Relaxed surfaces of MgZnSi2N4 (P21)

Miller indices refer to the conventional cell with roughly a = 6.4 Å, b = 5.0 Å, c = 5.2 Å, beta = 90.1°. A slab's termination, or an adsorbate's site, needn't be the most stable one. Unless it was free, the lattice is the bulk crystal's, which may come from another functional.

A (001) slab (4 Mg, 16 N, 8 Si and 4 Zn atoms), relaxed in r2SCAN with the first 16 atoms held:
32
Lattice="5.0116 0 0 0 6.3474 0 0 0 23.3256" pbc="T T F"
N 4.529 5.38 9.777
Zn 2.489 5.577 9.909
Si 2.505 2.376 9.966
N 4.239 2.554 10.097
N 1.733 3.802 10.598
Si 5.011 3.979 10.729
Zn 4.994 0.778 10.786
N 2.023 0.976 10.918
N 4.568 4.155 12.408
Mg 2.465 3.983 12.525
Si 2.506 0.796 12.6
N 4.237 0.606 12.673
Si 0 5.562 13.343
N 1.731 5.752 13.27
Mg 4.971 2.375 13.418
N 2.062 2.203 13.535
Mg 2.521 3.955 7.213
N 4.519 4.069 7.169
N 4.218 0.587 7.468
Si 2.611 0.702 7.729
N 1.689 5.685 7.945
Si 4.939 5.444 8.006
Mg 4.949 2.379 8.084
N 2.022 2.188 8.27
N 4.488 5.386 15.055
Si 2.444 2.295 15.29
Zn 2.46 5.602 15.296
N 4.201 2.526 15.416
Si 0.085 3.921 15.658
N 1.71 3.799 15.805
Zn 0.116 0.805 15.945
N 1.992 0.923 16.148

A (100) slab (4 Mg, 16 N, 8 Si and 4 Zn atoms), relaxed in r2SCAN:
32
Lattice="5.0116 0 0 0 5.248 0 0 0 25.8122" pbc="T T F"
N 1.735 0.289 7.123
Zn 2.557 1.979 7.447
Si 0.197 0.528 7.6
N 4.477 2.044 7.58
N 4.532 4.67 8.717
Mg 2.471 4.751 8.843
Si 4.998 3 8.921
N 1.713 2.871 9.112
N 4.224 2.394 10.371
Si 2.488 2.236 10.536
Mg 4.943 0.447 10.553
N 2.054 0.546 10.683
N 2 3.185 11.935
Zn 4.975 3.065 12.139
Si 2.483 4.868 12.105
N 4.212 4.949 12.316
N 1.706 0.292 13.497
Si 4.988 0.374 13.708
Zn 2.469 2.177 13.673
N 4.506 2.057 13.877
N 4.559 4.696 15.13
Si 4.994 3.006 15.276
Mg 2.438 4.794 15.259
N 1.718 2.848 15.442
N 4.218 2.371 16.7
Si 2.492 2.242 16.892
Mg 4.977 0.491 16.97
N 2.026 0.572 17.096
N 1.971 3.198 18.232
Si 2.703 4.713 18.212
Zn 0.052 3.263 18.365
N 4.24 4.953 18.689

A (101) slab (6 Mg, 24 N, 12 Si and 6 Zn atoms), relaxed in r2SCAN with the first 16 atoms held:
48
Lattice="5.0116 0 0 0 8.238 0 0 0 25.7745" pbc="T T F"
Zn 4.994 1.002 11.228
N 2.023 1.237 11.204
Zn 2.489 7.487 11.538
N 4.529 7.251 11.563
Mg 4.971 3.909 12.239
N 2.062 3.851 12.439
Si 2.506 2.17 12.615
N 4.237 2.071 12.792
N 1.733 6.558 13.201
Si 5.011 6.778 13.189
Si 2.505 5.056 13.621
N 4.239 5.276 13.609
N 1.731 1.525 14.018
Si 0 1.425 14.195
N 4.568 7.983 14.371
Mg 2.465 7.925 14.571
Zn 0.116 5.628 7.342
N 1.972 6.027 7.255
N 4.477 3.837 7.56
Zn 2.612 4.234 7.604
Mg 5.011 0.545 8.215
N 2.03 0.459 8.414
Si 2.484 7.041 8.539
N 4.241 6.948 8.727
Si 4.995 3.397 9.118
N 1.724 3.181 9.156
Si 2.497 1.671 9.515
N 4.238 1.885 9.584
N 1.743 6.416 10.031
Si 0.009 6.299 10.14
N 4.581 4.619 10.371
Mg 2.469 4.561 10.478
Zn 5.01 4.315 15.153
N 2.028 4.584 15.279
Zn 2.503 2.603 15.529
N 4.544 2.368 15.641
Mg 4.969 7.263 16.296
N 2.029 7.169 16.503
Si 2.486 5.503 16.693
N 4.215 5.446 16.868
N 1.705 1.668 17.32
Si 4.973 1.842 17.278
Si 2.558 0.2 17.517
N 4.209 0.369 17.605
Si 0.1 4.523 17.913
N 1.718 4.805 18.074
N 4.519 3.064 18.446
Mg 2.509 3.036 18.593

A (201) slab (8 Mg, 32 N, 16 Si and 8 Zn atoms), relaxed in r2SCAN:
64
Lattice="5.0116 0 0 0 12.2688 0 0 0 23.8424" pbc="T T F"
N 1.761 12.198 7.098
N 1.977 3.299 7.265
Mg 0.017 6.058 7.454
N 1.738 8.938 7.517
Zn 0.147 3.004 7.631
N 2.028 6.119 7.629
Zn 2.569 1.562 7.739
Si 0.268 12.193 7.696
Si 0.142 9.131 7.77
N 4.556 10.675 8.099
N 4.221 7.815 8.193
Mg 2.517 10.702 8.171
Si 2.457 4.569 8.274
Si 2.469 7.595 8.305
N 4.474 1.251 8.388
N 4.207 4.546 8.517
N 1.694 4.458 9.875
N 2.033 7.724 10.028
Si 4.959 1.368 10.13
Si 4.981 4.417 10.077
N 1.639 1.121 10.196
Zn 0.007 7.482 10.197
N 2.051 10.597 10.305
Mg 4.965 10.644 10.254
N 4.507 2.899 10.801
N 4.168 0.084 10.984
Mg 2.401 2.862 10.951
Zn 2.453 5.927 10.976
Si 2.497 9.078 11.032
Si 2.439 12.146 11.039
N 4.485 5.772 11.089
N 4.233 9.032 11.255
N 1.727 8.933 12.587
Si 4.944 5.819 12.804
Si 5.003 8.887 12.811
N 1.979 12.193 12.753
Mg 4.907 2.834 12.892
N 1.662 5.611 12.858
Zn 4.959 12.037 12.866
N 2.001 2.796 13.041
N 4.557 7.368 13.538
N 4.145 4.575 13.647
Mg 2.46 7.321 13.589
Zn 2.513 10.483 13.645
Si 2.454 4.327 13.712
Si 2.475 1.279 13.766
N 4.539 10.24 13.814
N 4.199 1.238 13.967
N 1.701 1.15 15.326
N 1.968 4.445 15.455
Si 4.974 10.369 15.537
Si 4.962 1.127 15.568
N 1.715 10.149 15.649
Mg 0.011 7.262 15.671
N 2.05 7.29 15.743
Zn 0.064 4.133 16.104
Si 2.773 5.772 16.146
Si 2.648 8.833 16.072
Zn 2.653 2.692 16.212
N 4.534 11.846 16.214
N 4.243 9.026 16.326
Mg 2.523 11.907 16.388
N 4.482 2.396 16.577
N 4.267 5.767 16.744

A (203) slab (14 Mg, 56 N, 28 Si and 14 Zn atoms), relaxed in r2SCAN with the first 54 atoms held:
112
Lattice="5.0116 0 0 0 21.7479 0 0 0 25.1106" pbc="T T F"
Mg 4.971 12.921 10.223
Zn 4.994 18.346 10.221
N 2.023 18.582 10.241
Si 2.505 5.696 10.263
N 4.239 5.915 10.292
Si 2.506 11.142 10.269
N 4.237 11.012 10.424
N 2.062 12.826 10.409
N 4.568 8.433 11.544
N 1.731 10.247 11.528
N 4.529 2.677 11.712
Zn 2.489 2.913 11.731
Mg 2.465 8.338 11.729
Si 0 10.117 11.683
N 1.733 15.344 11.661
Si 5.011 15.563 11.69
Zn 4.994 4.693 11.753
N 2.023 4.929 11.773
Si 2.505 13.791 11.795
N 4.239 14.009 11.824
Si 2.506 19.237 11.801
Mg 4.971 21.015 11.755
N 2.062 20.921 11.941
N 4.237 19.106 11.956
N 4.568 16.527 13.075
N 1.731 18.342 13.06
N 1.733 1.691 13.192
Si 5.011 1.909 13.221
N 4.529 10.771 13.244
Si 0 18.211 13.215
Si 2.505 0.137 13.327
Si 2.506 5.583 13.333
Mg 4.971 7.361 13.287
Zn 2.489 11.007 13.263
Zn 4.994 12.787 13.285
N 2.023 13.023 13.304
Mg 2.465 16.433 13.261
N 4.239 0.356 13.356
N 4.237 5.452 13.488
N 2.062 7.267 13.473
N 4.568 2.873 14.607
N 1.731 4.688 14.592
Si 0 4.557 14.747
N 1.733 9.785 14.724
Mg 2.465 2.779 14.793
Si 5.011 10.003 14.753
Mg 4.971 15.456 14.819
N 4.529 18.865 14.775
Zn 2.489 19.101 14.795
Zn 4.994 20.881 14.816
N 2.023 21.118 14.836
Si 2.505 8.231 14.858
N 4.239 8.45 14.887
Si 2.506 13.678 14.865
Mg 0.001 18.324 7.194
N 4.211 16.555 7.367
N 1.997 18.329 7.366
Si 2.596 16.759 7.584
N 1.697 15.639 8.402
N 4.489 13.905 8.536
N 4.53 8.177 8.628
Mg 2.493 13.597 8.556
Si 4.945 15.48 8.579
N 4.183 19.592 8.619
N 1.697 20.88 8.613
Mg 5.001 5.016 8.666
N 2.027 10.562 8.717
Si 2.439 19.325 8.692
Zn 2.705 8.739 8.754
Zn 0.184 10.036 8.805
N 4.25 3.005 8.899
N 1.996 4.728 8.868
Si 0.091 20.947 8.914
Si 2.621 3.229 9.073
N 4.538 0.366 9.986
N 1.731 2.1 9.957
Mg 2.474 0.218 10.142
Si 5.008 2.073 10.115
N 1.731 7.215 10.139
Si 0.003 7.515 10.11
Zn 2.527 16.408 10.223
N 4.559 16.379 10.153
N 4.237 13.55 14.985
N 2.054 15.382 14.963
N 4.555 10.969 16.103
Zn 0.176 7.471 16.232
N 1.726 12.816 16.159
N 1.716 17.912 16.205
N 4.513 5.22 16.325
Zn 2.513 5.666 16.345
Mg 2.515 10.942 16.264
Si 4.979 12.646 16.33
Si 4.999 18.003 16.284
Mg 4.986 1.727 16.381
N 2.051 7.486 16.366
Si 2.478 16.301 16.393
N 4.211 16.529 16.386
Si 2.498 21.675 16.45
N 2.064 1.668 16.606
N 4.229 21.636 16.621
Si 0.09 4.255 17.542
Si 0.106 20.478 17.477
N 1.73 20.734 17.65
Si 2.606 2.871 17.654
N 4.488 18.982 17.687
N 4.491 13.336 17.823
Zn 2.669 13.86 17.756
Zn 0.187 15.104 17.794
N 1.714 4.246 17.859
N 1.99 15.724 17.91
Mg 2.474 18.68 17.906
N 4.23 2.908 17.979

A (10-1) slab (6 Mg, 24 N, 12 Si and 6 Zn atoms), relaxed in r2SCAN with the first 16 atoms held:
48
Lattice="5.0116 0 0 0 8.2339 0 0 0 25.8128" pbc="T T F"
Zn 4.994 6.879 11.206
N 2.023 6.948 11.433
Si 2.505 0.4 11.592
N 4.239 0.453 11.806
Si 0 4.045 12.179
N 1.731 4.237 12.244
N 4.237 5.545 12.549
Si 2.506 5.737 12.614
N 1.733 1.095 12.988
Si 5.011 1.148 13.201
N 4.529 2.834 13.361
Zn 2.489 2.903 13.588
N 2.062 6.226 14.232
Mg 4.971 6.433 14.251
Mg 2.465 0.006 14.588
N 4.568 0.214 14.607
Zn 0.088 2.132 7.355
N 2 2.068 7.385
Si 2.55 3.653 7.677
N 4.221 3.797 7.752
N 1.728 7.566 8.186
N 4.228 0.651 8.379
Si 0.114 7.474 8.446
Si 2.482 0.839 8.501
N 1.729 4.472 8.937
Si 5.009 4.494 9.119
N 4.487 6.166 9.271
Zn 2.475 6.253 9.538
N 2.09 1.321 10.141
Mg 4.974 1.574 10.27
N 4.572 3.576 10.522
Mg 2.473 3.341 10.596
Zn 5.002 3.508 15.36
N 2.029 3.556 15.429
Si 2.508 5.233 15.643
N 4.238 5.312 15.798
Si 5.003 0.667 16.283
N 1.724 0.871 16.293
N 4.227 2.165 16.635
Si 2.484 2.388 16.753
N 1.717 5.933 17.031
Si 4.972 5.981 17.295
Zn 2.578 7.678 17.348
N 4.5 7.652 17.338
N 2.008 2.916 18.272
Mg 5 3.095 18.347
Mg 2.492 4.803 18.623
N 4.509 5.04 18.622

A (20-1) slab (8 Mg, 32 N, 16 Si and 8 Zn atoms), relaxed in r2SCAN:
64
Lattice="5.0116 0 0 0 12.2634 0 0 0 23.8581" pbc="T T F"
N 1.74 8.509 7.153
N 2.014 5.144 7.305
Mg 0.017 5.344 7.383
N 1.717 11.727 7.517
Zn 0.098 2.327 7.692
N 2.003 2.288 7.7
Si 0.233 8.525 7.718
Si 0.115 11.535 7.748
Mg 2.462 6.899 8.11
Zn 2.493 9.999 8.112
N 4.471 10.022 8.08
N 4.214 0.6 8.173
Si 2.466 0.789 8.314
Si 2.454 3.871 8.284
N 4.519 7.139 8.371
N 4.217 3.822 8.561
N 1.715 3.998 9.916
N 2.068 0.654 10.034
Si 5.007 4.005 10.116
Si 4.997 7.026 10.087
Mg 4.963 0.889 10.192
N 1.711 7.209 10.154
Zn 0.005 10.03 10.259
N 2.016 10.036 10.323
N 4.497 5.528 10.814
N 4.221 8.339 10.913
Mg 2.451 2.477 11.011
Zn 2.456 5.512 11.002
Si 2.48 8.484 11.014
Si 2.495 11.562 11.024
N 4.544 2.654 11.146
N 4.23 11.562 11.272
N 1.724 11.757 12.586
N 2.038 8.401 12.713
Si 4.986 2.571 12.844
Mg 4.957 8.579 12.847
Si 5.001 11.757 12.834
N 1.715 2.716 12.945
Zn 4.962 5.543 12.856
N 1.991 5.527 13.044
N 4.522 1.019 13.535
Zn 2.511 1.026 13.599
N 4.217 3.847 13.704
Si 2.501 7.051 13.742
Mg 2.457 10.167 13.666
Si 2.492 4.029 13.771
N 4.573 10.401 13.825
N 4.22 7.058 13.942
N 1.711 7.234 15.297
N 2.013 3.916 15.487
Si 4.972 10.267 15.544
Si 4.96 7.184 15.574
Zn 4.999 1.057 15.746
Mg 4.967 4.157 15.748
N 1.708 10.456 15.685
N 1.965 1.034 15.778
Si 2.739 2.531 16.14
Si 2.621 11.784 16.11
Zn 2.603 8.728 16.166
N 4.509 8.768 16.158
N 4.223 11.592 16.341
Mg 2.523 5.711 16.475
N 4.52 5.911 16.553
N 4.246 2.547 16.706

A (10-1) slab (12 Mg, 48 N, 24 Si and 12 Zn atoms), relaxed in r2SCAN:
96
Lattice="5.0116 0 0 0 16.4678 0 0 0 26.8322" pbc="T T F"
N 1.996 12.939 7.119
Mg 5.003 13.23 7.137
Mg 2.492 14.858 7.426
N 4.499 15.122 7.475
Zn 0.046 2.032 8.376
N 1.976 2.086 8.42
Zn 0.1 10.414 8.429
N 2.005 10.341 8.45
Si 2.449 12.055 8.46
N 4.233 3.814 8.78
N 4.206 12.081 8.76
Si 2.603 3.547 8.872
Si 4.967 15.587 9
N 1.703 15.819 9.147
N 1.733 7.589 9.244
N 4.223 0.673 9.479
Si 2.493 0.794 9.536
Si 0.12 7.506 9.514
N 4.223 8.895 9.462
Si 2.474 9.136 9.526
N 1.739 4.484 9.968
N 1.712 12.696 9.972
Si 0.001 4.503 10.16
Si 4.999 12.789 10.155
N 4.513 14.465 10.344
N 4.518 6.173 10.351
Zn 2.506 6.286 10.523
Zn 2.471 14.484 10.486
N 2.069 1.322 11.186
Mg 4.973 1.47 11.219
N 2.077 9.555 11.201
Mg 4.969 9.854 11.273
Mg 2.456 11.624 11.518
Mg 2.469 3.303 11.623
N 4.587 3.557 11.565
N 4.548 11.823 11.573
Zn 4.988 15.082 12.202
Zn 0.008 6.908 12.313
N 2.032 6.941 12.451
N 2.015 15.182 12.459
Si 2.506 0.372 12.594
Si 2.506 8.65 12.611
N 4.234 0.461 12.831
N 4.244 8.68 12.831
Si 0.007 4.037 13.196
Si 5.001 12.29 13.197
N 1.735 4.246 13.269
N 1.723 12.463 13.255
N 4.241 5.536 13.563
Si 2.513 5.745 13.637
N 4.228 13.787 13.577
Si 2.495 13.96 13.635
N 1.738 1.102 14.002
N 1.728 9.322 14.002
Si 0 1.132 14.222
Si 0.001 9.41 14.238
N 4.538 2.841 14.381
N 4.52 11.068 14.374
Zn 2.514 2.874 14.52
Zn 2.483 11.168 14.63
Mg 4.975 6.479 15.209
N 2.082 6.225 15.268
N 2.042 14.427 15.259
Mg 4.961 14.626 15.314
N 4.583 0.227 15.631
Mg 2.467 8.312 15.613
N 4.574 8.46 15.646
Mg 2.463 16.396 15.559
Zn 0.001 3.496 16.309
Zn 4.977 11.766 16.346
N 2.013 3.609 16.481
N 2.007 11.785 16.489
Si 2.507 5.279 16.672
Si 2.494 13.461 16.677
N 4.245 5.298 16.865
N 4.217 13.554 16.86
Si 4.98 0.646 17.307
Si 2.626 2.276 17.318
Si 4.998 8.988 17.297
N 1.717 0.887 17.37
N 1.717 9.109 17.353
N 4.238 2.193 17.588
N 4.209 10.43 17.685
Si 2.461 10.663 17.832
Si 0.097 6.235 17.96
N 1.727 5.968 18.053
N 1.7 14.168 18.072
N 4.482 7.696 18.412
Si 4.955 14.195 18.373
Zn 2.606 15.835 18.403
N 4.511 15.908 18.382
Zn 2.552 7.751 18.456
N 1.993 11.128 19.357
Mg 4.998 11.392 19.406
Mg 2.497 13.02 19.695
N 4.502 13.311 19.713
